Relaxed structures: R-3m PtTe(0001) on R-3c Ga2O3(0001)

7 cells of PtTe(0001) on 4 of Ga2O3(0001), with [5-4-10] along [1-210]; the film is strained by −4.8% and −4.8% in the plane and +7.2% along its normal. The learned potential PET-MAD placed the film on the substrate, for up to three pairs of terminations. DFT then relaxed up to 6 Å on each side of the interface, with the rest of the substrate held and the rest of the film rigid, and the same atoms of each slab alone.

The strained slab of R-3m PtTe(0001) alone (28 Pt and 28 Te atoms), relaxed in r2SCAN+rVV10:
56
Lattice="9.971 0 0 -4.9855 8.6351 0 0 0 25.6" pbc="T T F"
Te 3.585 1.222 7.027
Te 7.146 2.456 7.027
Te 0.736 3.689 7.027
Te 4.298 4.923 7.027
Te -2.112 6.157 7.027
Te 1.449 7.39 7.027
Te -4.961 8.624 7.027
Pt 7.854 0.402 8.409
Pt 1.444 1.636 8.409
Pt 5.005 2.869 8.409
Pt -1.405 4.103 8.409
Pt 2.156 5.337 8.409
Pt 5.717 6.57 8.409
Pt -0.693 7.804 8.409
Pt 5.722 0.811 9.983
Pt -0.688 2.044 9.983
Pt 2.873 3.278 9.983
Pt 6.434 4.511 9.983
Pt 0.024 5.745 9.983
Pt 3.585 6.979 9.983
Pt -2.824 8.212 9.983
Te 3.583 1.22 11.369
Te 7.144 2.453 11.369
Te 0.734 3.687 11.369
Te 4.295 4.92 11.369
Te -2.115 6.154 11.369
Te 1.446 7.388 11.369
Te -4.964 8.621 11.369
Te 7.837 0.41 14.203
Te 1.427 1.644 14.203
Te 4.989 2.878 14.203
Te -1.421 4.111 14.203
Te 2.14 5.345 14.203
Te 5.701 6.578 14.203
Te -0.709 7.812 14.203
Pt 5.701 0.82 15.606
Pt -0.709 2.054 15.606
Pt 2.852 3.287 15.606
Pt 6.413 4.521 15.606
Pt 0.004 5.754 15.606
Pt 3.565 6.988 15.606
Pt -2.845 8.222 15.606
Pt 3.565 1.23 17.166
Pt 7.126 2.464 17.166
Pt 0.716 3.698 17.166
Pt 4.277 4.931 17.166
Pt -2.133 6.165 17.166
Pt 1.428 7.398 17.166
Pt -4.982 8.632 17.166
Te 7.837 0.408 18.572
Te 1.427 1.642 18.572
Te 4.988 2.875 18.572
Te -1.422 4.109 18.572
Te 2.139 5.342 18.572
Te 5.7 6.576 18.572
Te -0.71 7.809 18.572
